Relaxed structures from a DFT study of the reaction Si-CH3 + HF → Si-F + CH4 of one molecule with one Si-CH3 bond in organosilicate glass (SiCOH) with two methyl groups to three Si (modelled as Si27C18O45H54)

They can include metastable forms, forms that only their symmetry keeps from distorting, and reference structures, such as a clean host or a free molecule. Many lattices were held, and may come from another functional. Learned potentials proposed many of the starting structures, and made any amorphous part.

A cell of the film after the reaction, with the volatile product taken out (17 C, 1 F, 51 H, 45 O and 27 Si atoms), relaxed in r2SCAN+rVV10:
141
Lattice="12.1381 -0.1756 0.0355 -0.1779 12.2876 0.3125 0.0369 0.3095 12.2571" pbc="T T T"
O 11.876 0.555 0.135
Si 0.272 11.581 0.318
H 10.756 4.908 0.401
H 9.149 3.078 0.584
H 3.852 9.541 0.632
C 4.298 10.541 0.565
C 9.657 2.134 0.791
O 1.785 11.753 0.79
H 8.898 1.354 0.905
Si 10.528 9.178 0.975
H 5.318 10.49 0.954
O 4.007 0.988 1.075
O 7.034 4.455 1.071
O 4.652 6.813 1.171
Si 5.41 1.747 1.272
C 11.314 5.003 1.336
O 11.618 10.354 1.302
H 8.508 10.516 1.344
H 12.016 4.168 1.387
Si 0.038 6.79 1.413
H 8.146 8.781 1.356
Si 3.246 11.752 1.467
O 11.067 7.79 1.604
C 8.874 9.537 1.67
O 6.536 0.678 1.763
H 10.165 2.239 1.755
H 10.598 4.906 2.16
O 5.336 2.939 2.377
Si 6.455 4.131 2.58
O 0.992 6.759 2.724
Si 4.905 6.768 2.757
H 8.889 9.541 2.764
O 3.114 11.43 3.056
O 8.573 -0.037 3.247
O 5.697 5.431 3.175
O 5.806 8.049 3.17
O 6.342 10.618 3.211
H 8.365 2.781 3.344
O 2.102 9.048 3.399
Si 6.788 12.163 3.411
O 3.5 6.798 3.547
H 11.459 12.147 3.496
C 7.805 3.643 3.715
Si 2.037 7.457 3.721
H 8.505 4.476 3.849
H 11.019 10.478 3.836
H 1.304 1.031 3.904
H 0.929 2.761 4.055
Si 5.828 9.362 4.098
Si 2.903 10.25 4.132
H 2.578 2.18 4.315
H 10.851 5.899 4.336
C 11.058 11.482 4.266
O 6.26 0.488 4.419
C 1.52 1.938 4.472
O 4.339 9.685 4.641
H 7.406 3.379 4.699
H 10.741 7.631 4.667
Si 9.403 12.017 4.83
C 10.851 6.646 5.135
H 11.762 11.447 5.104
O 1.551 7.258 5.242
O 9.614 1.142 5.326
O 6.809 9.151 5.36
O 2.111 10.78 5.43
H 9.973 6.474 5.765
O 8.778 10.857 5.785
Si 5.811 0.292 5.981
H 10.1 4.119 5.973
Si 0.263 6.753 6.091
Si 1.204 1.757 6.278
O 4.045 12.298 6.32
H 5.691 2.678 6.503
Si 7.5 10.133 6.477
O 0.581 5.218 6.554
O 11.781 1.643 6.736
Si 10.171 1.794 6.71
C 9.71 3.567 6.832
Si 2.688 11.527 6.775
O 1.783 0.368 6.888
H 8.628 3.722 6.877
O 6.417 11.279 6.904
C 6.158 1.801 6.965
O 1.961 2.997 7.031
H 7.23 1.979 7.075
O 0.117 7.696 7.398
H 8.848 8.446 7.53
Si 1.503 4.422 7.607
H 10.157 3.997 7.735
H 3.659 9.546 7.829
O 9.507 0.96 7.934
F 2.83 5.249 7.906
C 8.037 9.094 7.883
H 5.73 1.692 7.968
C 2.983 10.347 8.145
H 7.22 8.458 8.232
H 2.046 9.893 8.478
H 8.419 9.677 8.724
O 0.678 4.257 8.98
H 9.63 6.919 9.042
Si 11.992 7.654 9.023
H 3.431 10.857 9.005
O 11.777 9.244 9.303
Si 9.451 0.324 9.418
H 10.734 5.594 9.472
H 6.981 11.742 9.483
H 7.086 4.133 9.564
C 10.542 6.666 9.592
O 10.105 11.211 9.703
O 1.2 7.338 9.751
H 1.975 1.611 10.034
H 6.088 7.666 9.965
H 7.182 0.962 10.106
H 3.236 2.858 10.052
C 7.532 12.306 10.243
H 8.083 5.316 10.419
Si 11.187 10.25 10.406
O 10.162 1.343 10.456
Si 1.05 3.833 10.517
C 7.616 4.33 10.503
C 2.322 2.513 10.551
H 8.409 3.583 10.601
H 10.351 6.864 10.653
C 6.061 7.884 11.037
O 0.234 11.32 11.047
Si 1.782 6.769 11.14
O 3.345 7.138 11.194
H 5.83 8.947 11.16
H 7.504 11.736 11.18
O 11.79 3.227 11.252
O 1.585 5.17 11.268
H 7.063 7.706 11.444
H 2.588 2.245 11.577
O 5.144 5.242 11.6
O 10.474 9.39 11.596
Si 10.902 1.966 11.755
Si 4.793 6.821 11.836
H 4.376 11.12 11.76
Si 6.421 4.273 11.896
O 5.9 2.731 12.12
O 0.989 7.465 12.371

A cell of the film after the gas was taken out (18 C, 54 H, 45 O and 27 Si atoms), relaxed in r2SCAN+rVV10:
144
Lattice="12.1381 -0.1756 0.0355 -0.1779 12.2876 0.3125 0.0369 0.3095 12.2571" pbc="T T T"
O 1.107 7.32 0.197
H 10.807 5.17 0.302
C 4.431 10.62 0.526
H 9.268 3.164 0.628
H 3.97 9.625 0.565
O 1.925 11.849 0.619
C 9.828 2.245 0.813
H 9.11 1.435 0.982
Si 10.663 9.34 1.007
H 5.428 10.556 0.968
O 4.124 1.06 1.05
O 7.096 4.573 1.098
O 4.603 6.815 1.235
Si 5.519 1.824 1.275
H 11.981 4.335 1.318
C 11.325 5.207 1.264
O 11.726 10.557 1.259
Si 0.137 6.933 1.45
H 8.286 8.925 1.368
H 8.629 10.662 1.357
Si 3.343 11.829 1.383
H 10.391 2.382 1.742
O 11.244 7.995 1.695
C 9.001 9.689 1.692
O 6.648 0.764 1.78
H 10.57 5.121 2.053
O 5.418 3.016 2.379
Si 6.525 4.215 2.603
O 1.06 6.762 2.775
Si 4.933 6.821 2.809
H 8.999 9.695 2.784
O 3.118 11.483 2.954
O 5.763 5.504 3.224
O 5.828 8.128 3.161
O 6.415 10.692 3.208
O 8.636 0.033 3.332
H 8.456 2.871 3.318
O 2.159 9.082 3.348
Si 6.858 12.237 3.436
H 11.46 11.865 3.523
C 7.882 3.71 3.723
O 3.559 6.848 3.655
Si 2.088 7.512 3.758
H 8.57 4.545 3.895
H 0.49 1.488 3.966
H 2.163 2.036 4.135
Si 5.856 9.448 4.086
Si 2.921 10.326 4.053
H 10.917 10.299 4.106
H 0.837 3.194 4.308
O 6.283 0.557 4.419
H 10.87 5.986 4.363
C 11.042 11.349 4.391
C 1.144 2.163 4.52
O 4.362 9.802 4.593
H 7.483 3.398 4.693
H 10.761 7.714 4.719
Si 9.436 12.046 4.933
C 10.877 6.723 5.172
H 11.78 11.372 5.199
O 1.574 7.389 5.277
O 2.107 10.868 5.33
O 9.75 1.183 5.392
O 6.799 9.23 5.376
H 10.005 6.539 5.809
O 4.17 0.153 5.926
O 8.718 10.963 5.912
Si 5.766 0.38 5.962
H 10.113 4.174 6.042
Si 0.3 6.807 6.108
Si 1.112 1.878 6.341
H 5.68 2.765 6.495
O 0.648 5.263 6.495
Si 7.422 10.214 6.534
H 3.776 5.547 6.742
Si 2.65 11.633 6.677
O 1.708 0.434 6.781
Si 10.156 1.864 6.817
C 9.664 3.633 6.88
H 8.583 3.792 6.854
O 6.304 11.342 6.916
O 11.758 1.76 7.013
C 6.126 1.878 6.959
O 2.006 3.047 7.045
H 7.199 2.036 7.088
O 0.177 7.71 7.447
Si 1.684 4.557 7.546
C 3.253 5.508 7.703
H 8.695 8.5 7.656
H 3.69 9.691 7.738
H 10.057 4.074 7.803
O 9.407 1.022 7.988
H 5.682 1.767 7.955
H 3.059 6.537 8.026
C 7.884 9.17 7.963
C 2.965 10.453 8.045
H 7.033 8.556 8.269
H 2.041 9.949 8.342
H 3.923 5.046 8.438
H 8.235 9.748 8.821
H 3.36 10.97 8.925
O 0.87 4.479 8.954
H 9.718 6.884 9.01
Si 12.025 7.736 9.057
O 11.734 9.329 9.263
Si 9.424 0.406 9.485
H 7.192 4.24 9.591
H 10.842 5.657 9.623
C 10.599 6.725 9.641
H 6.948 11.835 9.632
O 1.25 7.531 9.825
O 10.065 11.284 9.765
H 2.107 1.803 10.029
H 7.18 1.065 10.236
H 3.358 3.052 10.175
H 6.365 7.755 10.187
H 8.13 5.474 10.443
Si 11.204 10.337 10.396
C 7.521 12.404 10.372
O 10.185 1.444 10.469
Si 1.133 4.009 10.488
C 7.704 4.47 10.533
C 2.409 2.694 10.592
H 8.528 3.759 10.643
H 10.326 7.007 10.663
O 0.276 11.426 10.964
O 11.833 3.379 11.134
Si 1.861 6.923 11.186
O 3.444 7.238 11.173
C 6.196 7.958 11.248
O 1.614 5.332 11.31
H 7.512 11.844 11.314
H 5.964 9.021 11.357
H 2.597 2.401 11.628
O 5.204 5.316 11.615
O 10.589 9.468 11.635
Si 11.005 2.104 11.702
H 4.569 11.205 11.727
H 7.137 7.762 11.776
Si 6.505 4.376 11.919
Si 4.849 6.888 11.898
O 6.024 2.821 12.133
O 12.086 1.036 12.274
Si 0.423 12.033 12.471

A cell of the film with the gas or its products, at a minimum along the reaction's path (18 C, 1 F, 55 H, 45 O and 27 Si atoms), relaxed in r2SCAN+rVV10:
146
Lattice="12.0142 -0.9735 0.2358 -0.9962 12.2226 0.3549 0.2379 0.334 12.0871" pbc="T T T"
O 0.6 6.057 0.279
H 1.16 8.815 0.338
H 3.623 1.504 0.446
H 6.012 3.044 0.407
Si 2.094 5.512 0.589
H 7.666 2.618 0.876
O 4.16 8.733 0.956
Si 11.281 5.393 1.395
H 10.035 9.681 1.372
H 9.232 11.245 1.543
O 8.038 6.017 1.805
H -0.421 8.702 1.936
C 9.788 10.477 2.083
O 10.845 4.03 2.172
O 2.321 5.484 2.184
H 11.489 0.997 2.429
O 5.829 7.309 2.403
C -0.492 7.71 2.395
Si 4.696 8.463 2.442
H 10.72 10.927 2.436
H 9.762 1.306 2.604
Si 7.336 6.989 2.875
H 1.619 9.788 2.936
H 0.409 7.546 2.996
O 8.165 8.358 3.028
O 5.299 9.844 3.029
C 10.729 1.391 3.11
H 3.389 2.796 3.284
H 10.675 6.747 3.326
H 7.352 3.689 3.366
O 3.504 7.971 3.414
Si 11.083 3.149 3.521
Si 8.804 9.782 3.472
H 0.735 11.234 3.45
H 7.657 1.967 3.666
Si 2.116 4.875 3.677
C 1.537 10.542 3.723
H 2.476 11.106 3.739
O 0.603 4.309 3.799
H 5.803 0.281 3.857
H 4.394 4.126 3.886
O 7.581 10.764 3.941
H 10.701 0.755 4
C 3.424 3.626 3.997
C 7.408 2.921 4.143
H 1.125 2.059 4.2
O 7.305 6.187 4.271
Si 6.048 10.399 4.368
H 0.68 0.387 4.585
H 6.416 2.817 4.594
O 10.105 3.679 4.703
O 2.28 6.096 4.749
O 9.755 9.525 4.766
H 2.324 0.952 4.901
C 1.272 1.249 4.913
Si 3.144 7.445 4.905
H 3.367 3.223 5.012
C 5.134 11.849 5.026
H 6.734 0.219 5.363
Si 8.671 3.359 5.409
O -0.249 9.019 5.376
Si 1.205 9.749 5.354
O 6.119 9.194 5.471
H 4.243 11.509 5.567
Si 7.988 6.227 5.74
O 9.377 7.042 5.669
O 2.304 8.589 5.666
O 4.484 7.161 5.772
Si 10.212 8.413 5.846
O 8.243 4.714 6.225
O 8.819 2.144 6.466
Si 5.692 7.995 6.467
O 1.268 10.84 6.543
H 7.875 11.195 6.48
Si 0.712 1.696 6.603
H 5.473 4.66 6.69
O 6.945 6.99 6.716
O 11.114 0.901 6.831
O 1.372 3.09 7.14
Si 9.575 0.983 7.308
H 3.917 4.053 7.268
H 1.12 6.186 7.261
O 10 9.036 7.317
H 5.367 3.042 7.405
C 4.99 4.071 7.474
C 7.759 11.577 7.498
O 1.11 0.502 7.638
H 6.695 11.611 7.753
H 2.735 5.866 7.895
O 5.27 8.563 7.919
H 4.151 0.045 8.045
C 1.668 5.777 8.116
Si 0.94 11.323 8.068
H 11.067 6.334 8.239
H 8.251 10.858 8.161
Si 1.137 4.048 8.443
Si 10.496 8.641 8.829
O -0.019 10.224 8.8
O 9.495 1.42 8.903
C 2.537 11.54 8.939
O 11.56 3.071 9.03
H 1.449 6.402 8.99
H 9.47 6.421 8.984
C 10.492 6.815 9.038
H 3.101 10.603 8.996
Si 5.404 4.705 9.151
H 7.907 1.214 9.283
O 5.298 6.324 9.276
F 6.974 1.051 9.434
Si 5.569 7.903 9.384
O 6.91 4.221 9.505
O 1.929 3.38 9.698
O 7.096 8.216 9.804
O 9.469 9.391 9.843
Si 10.345 2.443 9.889
H 10.921 6.498 9.993
H 2.394 11.919 9.951
O 9.335 3.624 10.317
O 4.41 4.094 10.281
O 4.568 8.601 10.443
H 6.865 11.14 10.602
H 1.483 9.084 10.66
Si 8.146 9.051 10.728
Si 7.865 4.102 10.804
H 4.1 1.214 10.9
Si 3.058 3.431 10.863
H 11.528 0.65 11.095
C 10.941 1.532 11.371
O 8.009 5.615 11.378
C 7.4 10.593 11.384
C 3.4 1.756 11.543
H 2.223 10.433 11.54
H 2.484 1.163 11.645
C 2.038 9.356 11.562
H 7.04 1.979 11.744
Si 3.62 8.446 11.749
H 8.174 11.254 11.784
H 10.091 1.209 11.983
H 11.567 2.187 11.987
O 3.395 6.852 11.998
O 8.631 8.092 11.959
C 7.204 2.994 12.119
O 2.506 4.363 12.082
H 6.682 10.376 12.182
O 10.391 6.138 12.391
Si 8.831 6.549 12.38

A cell of the film with the gas or its products, at a minimum along the reaction's path (18 C, 1 F, 55 H, 45 O and 27 Si atoms), relaxed in r2SCAN+rVV10:
146
Lattice="12.0142 -0.9735 0.2358 -0.9962 12.2226 0.3549 0.2379 0.334 12.0871" pbc="T T T"
H 6.091 2.946 0.429
H 3.491 1.604 0.532
Si 2.014 5.524 0.462
O 4.173 8.736 0.925
H 7.748 2.763 1.037
Si 11.237 5.529 1.285
H 9.862 9.861 1.432
H 8.888 11.329 1.539
O 8.09 6.166 1.831
H -0.393 8.793 1.909
O 10.75 4.146 2.005
O 2.24 5.352 2.049
C 9.545 10.666 2.105
C -0.479 7.787 2.333
Si 4.667 8.5 2.429
H 10.431 11.234 2.399
H 11.065 1.085 2.533
O 5.845 7.393 2.455
H 9.37 1.544 2.704
Si 7.351 7.079 2.924
H 0.428 7.584 2.912
H 1.654 9.913 2.868
O 5.169 9.929 3.005
O 8.145 8.459 3.145
C 10.354 1.603 3.18
H 3.16 2.677 3.335
H 10.702 6.822 3.28
O 3.462 7.941 3.346
Si 10.901 3.343 3.412
H 0.804 11.363 3.423
Si 1.974 4.831 3.563
Si 8.678 9.936 3.551
O 0.441 4.316 3.659
C 1.59 10.646 3.678
H 2.542 11.184 3.71
H 4.214 3.981 3.915
C 3.211 3.545 4
H 5.761 0.42 4.088
H 10.305 1.053 4.127
H 7.155 3.234 4.105
O 7.397 10.814 4.059
H 0.726 2.066 4.276
O 7.347 6.218 4.289
Si 5.85 10.426 4.405
O 10.014 4.104 4.545
H 0.349 0.36 4.582
H 7.922 1.702 4.569
O 2.134 6.085 4.593
H 1.999 0.961 4.826
Si 3.034 7.399 4.811
O 9.707 9.781 4.803
C 0.941 1.215 4.924
C 7.582 2.67 4.943
H 3.08 3.201 5.03
O -0.299 9.16 5.188
C 4.942 11.83 5.154
Si 1.195 9.799 5.268
O 5.809 9.147 5.416
H 3.974 11.486 5.535
H 6.503 0.01 5.645
O 2.21 8.562 5.56
H 6.787 2.484 5.668
Si 8.95 3.648 5.69
O 4.32 7.043 5.739
O 9.266 7.344 5.718
Si 7.964 6.412 5.773
Si 10.219 8.636 5.824
O 8.356 4.987 6.39
Si 5.479 7.945 6.436
O 1.287 10.819 6.519
H 7.869 10.855 6.543
Si 0.51 1.571 6.671
O 6.804 7.051 6.69
H 5.833 4.392 6.828
O 9.754 2.86 6.859
O 10.895 0.507 7.079
O 0.999 3.06 7.127
H 4.12 4.218 7.236
H 1.1 6.151 7.185
F 8.283 0.828 7.291
O 10.231 9.214 7.322
H 7.679 9.312 7.411
H 2.788 5.744 7.493
C 7.564 10.39 7.479
Si 9.709 1.447 7.623
H 5.25 2.903 7.591
C 5.134 3.994 7.569
O 1.2 0.485 7.659
H 6.529 10.643 7.706
H 4.259 0.008 7.879
C 1.785 5.719 7.922
O 5.059 8.444 7.913
H 11.187 6.387 8.066
Si 1.028 11.306 8.057
H 8.221 10.755 8.264
Si 1.199 4.047 8.41
H 1.778 6.37 8.805
H 9.576 6.44 8.787
Si 10.625 8.66 8.812
C 2.666 11.547 8.849
C 10.599 6.824 8.881
O 0.112 10.218 8.862
H 3.218 10.606 8.938
O 9.781 1.59 9.221
Si 5.535 4.653 9.24
O 5.418 6.268 9.338
O 2.217 3.286 9.433
O 11.79 3.285 9.397
Si 5.569 7.869 9.357
O 7.042 4.148 9.596
O 7.101 8.281 9.673
H 11.005 6.445 9.825
H 2.567 11.992 9.841
O 9.56 9.31 9.851
Si 10.548 2.648 10.209
H 6.963 11.251 10.291
O 4.554 4.046 10.389
O 4.611 8.571 10.447
O 9.507 3.836 10.545
H 1.515 9.099 10.607
Si 8.139 9.118 10.617
Si 3.111 3.425 10.78
Si 7.971 4.172 10.925
H 4.038 1.167 11.063
C 7.439 10.738 11.132
O 7.939 5.711 11.448
H 2.278 10.46 11.442
H 11.668 0.867 11.46
C 2.071 9.388 11.502
H 8.228 11.394 11.512
C 3.329 1.796 11.61
H 2.381 1.254 11.695
C 11.109 1.773 11.72
Si 3.629 8.45 11.726
O 2.359 4.431 11.817
H 7.361 1.983 11.888
H 6.688 10.597 11.917
O 3.371 6.862 11.973
O 8.459 8.228 11.952
C 7.354 3.024 12.231
H 10.256 1.483 12.34
H 11.756 2.423 12.318
O 10.361 6.374 12.305
O 0.788 6.49 12.262
Si 8.779 6.708 12.379
H 1.421 9.227 12.368

A cell of the film after the reaction, with the volatile product taken out (17 C, 1 F, 51 H, 45 O and 27 Si atoms), relaxed in r2SCAN+rVV10:
141
Lattice="12.0142 -0.9735 0.2358 -0.9962 12.2226 0.3549 0.2379 0.334 12.0871" pbc="T T T"
H 6.101 2.971 0.427
O 0.569 6.233 0.38
H 1.201 8.937 0.404
H 3.487 1.698 0.547
Si 2.043 5.601 0.582
H 7.777 2.623 0.884
O 4.213 8.805 0.975
H 10.013 9.75 1.397
Si 11.224 5.521 1.465
H 9.205 11.31 1.579
O 7.964 6.067 1.804
H -0.446 8.805 2.061
C 9.764 10.541 2.113
O 10.789 4.137 2.209
O 2.349 5.416 2.154
H 11.399 1.071 2.378
O 5.808 7.38 2.506
C -0.578 7.81 2.496
Si 4.682 8.538 2.487
H 10.695 10.993 2.465
H 9.681 1.408 2.573
Si 7.327 7.041 2.913
H 1.604 9.811 2.978
C 10.653 1.466 3.073
H 0.286 7.599 3.137
O 8.177 8.399 3.05
O 5.251 9.917 3.111
H 3.389 2.79 3.37
H 7.341 3.683 3.448
H 10.559 6.866 3.386
O 3.444 8.026 3.393
Si 11.046 3.205 3.523
Si 8.793 9.832 3.505
H 0.691 11.246 3.474
Si 2.099 4.876 3.665
H 7.657 1.968 3.793
O 0.579 4.324 3.767
C 1.505 10.574 3.755
H 2.435 11.153 3.767
H 10.619 0.812 3.951
H 4.365 4.13 3.999
O 7.562 10.796 3.983
H 5.875 0.374 4.093
H 1.053 2.042 4.13
C 3.389 3.633 4.068
C 7.408 2.934 4.244
O 7.348 6.219 4.298
Si 6.042 10.432 4.448
H 0.612 0.377 4.546
H 6.422 2.838 4.709
O 2.24 6.128 4.705
H 2.26 0.951 4.84
O 10.109 3.704 4.753
O 9.764 9.584 4.784
C 1.208 1.244 4.854
Si 3.104 7.474 4.88
H 3.277 3.248 5.085
C 5.157 11.851 5.198
Si 1.194 9.789 5.396
Si 8.684 3.413 5.482
O -0.271 9.087 5.462
O 6.125 9.188 5.506
H 6.764 0.112 5.611
O 4.451 7.175 5.732
O 2.274 8.603 5.673
H 4.238 11.492 5.678
Si 7.983 6.283 5.787
O 9.344 7.139 5.759
Si 10.191 8.505 5.906
O 8.269 4.778 6.277
Si 0.66 1.713 6.54
Si 5.645 7.991 6.475
O 8.829 2.243 6.593
O 1.318 10.878 6.584
O 6.886 6.98 6.748
O 11.048 0.837 6.766
H 5.744 4.453 6.821
O 1.278 3.14 7.035
F 8.735 -0.249 7.208
H 4.012 4.495 7.166
H 1.076 6.229 7.207
Si 9.592 1.076 7.392
O 9.98 9.162 7.361
H 4.954 3.046 7.544
C 4.977 4.142 7.535
O 1.106 0.567 7.603
H 2.707 5.961 7.825
O 5.179 8.536 7.923
C 1.646 5.824 8.049
H 4.12 0.169 8.086
Si 0.941 11.396 8.086
H 11.06 6.432 8.245
Si 1.15 4.081 8.366
O -0.019 10.309 8.828
H 1.409 6.426 8.935
Si 10.487 8.739 8.862
O 9.639 1.379 8.973
H 9.465 6.512 8.997
C 10.487 6.908 9.048
C 2.511 11.668 8.992
O 11.606 3.12 9.058
H 3.092 10.745 9.092
Si 5.414 4.741 9.22
O 5.354 6.356 9.372
Si 5.56 7.95 9.398
O 2.027 3.378 9.547
O 6.904 4.185 9.547
O 7.088 8.332 9.749
Si 10.403 2.472 9.924
O 9.483 9.464 9.911
H 10.92 6.587 10.001
H 2.325 12.076 9.986
O 9.374 3.664 10.284
O 4.424 4.138 10.359
O 4.571 8.654 10.466
H 7.035 11.305 10.502
Si 8.116 9.139 10.723
H 1.501 9.227 10.724
Si 3.01 3.513 10.83
Si 7.913 4.113 10.81
H 3.973 1.264 11.065
H 11.629 0.776 11.212
C 7.372 10.695 11.348
O 8.024 5.632 11.379
C 11.013 1.65 11.45
C 3.282 1.884 11.643
C 2.072 9.477 11.622
H 2.278 10.55 11.612
H 2.346 1.331 11.772
H 7.197 1.95 11.759
Si 3.635 8.529 11.784
O 2.333 4.513 11.922
H 8.11 11.281 11.903
H 11.611 2.349 12.046
O 3.37 6.943 12.038
O 8.517 8.148 11.961
H 6.515 10.5 12
H 10.171 1.32 12.066
C 7.31 2.975 12.131
O 10.355 6.272 12.44
Si 8.777 6.616 12.39

A cell of the film after the reaction, with the volatile product taken out (17 C, 1 F, 51 H, 45 O and 27 Si atoms), relaxed in r2SCAN+rVV10:
141
Lattice="12.0142 -0.9735 0.2358 -0.9962 12.2226 0.3549 0.2379 0.334 12.0871" pbc="T T T"
H 6.102 2.958 0.401
O 0.575 6.241 0.41
H 1.201 8.955 0.417
H 3.409 1.733 0.599
Si 2.05 5.602 0.581
H 7.776 2.619 0.875
O 4.218 8.833 0.972
H 9.984 9.76 1.38
Si 11.227 5.533 1.487
H 9.223 11.34 1.6
O 7.967 6.072 1.814
O 2.374 5.363 2.142
H -0.439 8.816 2.081
C 9.767 10.545 2.113
O 10.781 4.152 2.231
H 11.402 1.079 2.372
O 5.809 7.394 2.496
C -0.576 7.822 2.517
Si 4.682 8.551 2.484
H 10.715 10.964 2.459
H 9.684 1.425 2.558
Si 7.322 7.05 2.916
H 1.607 9.818 2.982
C 10.653 1.473 3.065
O 8.175 8.405 3.057
O 5.247 9.923 3.128
H 0.282 7.609 3.165
H 3.376 2.747 3.401
H 7.378 3.699 3.424
H 10.556 6.882 3.4
O 3.439 8.028 3.376
Si 11.049 3.207 3.532
Si 8.794 9.84 3.506
H 0.721 11.266 3.488
Si 2.112 4.854 3.662
H 7.665 1.981 3.779
O 0.585 4.321 3.767
C 1.522 10.577 3.764
H 2.463 11.139 3.778
H 10.608 0.813 3.937
H 4.367 4.084 4.007
O 7.565 10.806 3.981
H 5.885 0.393 4.088
H 1.034 2.021 4.118
C 3.386 3.6 4.085
C 7.421 2.952 4.223
O 7.331 6.23 4.302
H 0.577 0.359 4.528
Si 6.046 10.447 4.456
H 6.426 2.872 4.672
O 2.264 6.115 4.687
C 6.163 -0.349 4.843
H 2.229 0.92 4.833
C 1.179 1.22 4.841
O 10.123 3.691 4.778
O 9.762 9.59 4.788
Si 3.111 7.471 4.865
H 3.268 3.234 5.108
Si 1.2 9.784 5.399
Si 8.681 3.416 5.483
O -0.271 9.094 5.459
O 6.136 9.215 5.526
H 6.777 0.138 5.606
O 9.344 7.138 5.747
O 4.467 7.193 5.712
O 2.269 8.587 5.665
H 4.248 11.521 5.682
Si 7.979 6.286 5.786
Si 10.19 8.505 5.903
O 8.265 4.782 6.275
Si 0.627 1.69 6.526
Si 5.65 8.005 6.477
O 8.798 2.241 6.593
O 1.332 10.864 6.597
O 11.017 0.833 6.746
H 5.298 4.824 6.741
O 6.89 6.992 6.751
O 1.261 3.108 7.025
F 8.706 -0.243 7.235
H 1.105 6.216 7.208
Si 9.571 1.081 7.392
H 5.524 3.183 7.362
H 3.923 3.93 7.402
O 9.976 9.149 7.363
C 4.991 4.127 7.525
O 1.057 0.537 7.587
H 2.76 5.848 7.697
O 5.172 8.529 7.927
C 1.713 5.778 8.005
H 4.066 0.23 8.111
Si 0.925 11.388 8.089
H 11.077 6.419 8.246
Si 1.16 4.059 8.351
O -0.022 10.288 8.83
H 1.581 6.392 8.905
Si 10.484 8.719 8.861
O 9.644 1.399 8.968
H 9.471 6.486 8.977
C 10.489 6.889 9.042
C 2.476 11.711 9.011
O 11.621 3.135 9.056
H 3.084 10.807 9.123
Si 5.42 4.734 9.214
O 5.325 6.347 9.381
Si 5.546 7.94 9.403
O 2.037 3.345 9.528
O 6.922 4.213 9.543
O 7.076 8.313 9.759
Si 10.415 2.487 9.92
O 9.477 9.443 9.908
H 10.913 6.568 10
H 2.263 12.118 10.001
O 9.39 3.681 10.284
O 4.44 4.093 10.344
O 4.56 8.657 10.466
H 7.087 11.325 10.488
Si 8.108 9.128 10.723
H 1.49 9.224 10.738
Si 3.01 3.504 10.818
Si 7.926 4.124 10.809
H 3.953 1.255 11.149
H 11.626 0.772 11.193
C 7.371 10.692 11.336
C 11.027 1.655 11.44
O 8.037 5.636 11.391
C 2.066 9.487 11.629
H 2.268 10.561 11.603
C 3.243 1.894 11.682
H 7.217 1.949 11.733
H 2.299 1.35 11.788
Si 3.633 8.544 11.792
O 2.328 4.543 11.868
H 6.481 10.504 11.945
H 8.094 11.25 11.938
H 11.643 2.343 12.028
O 8.513 8.153 11.972
H 10.187 1.336 12.065
C 7.318 2.972 12.114
O 3.374 6.961 12.063
Si 8.784 6.624 12.403
O 10.364 6.288 12.456
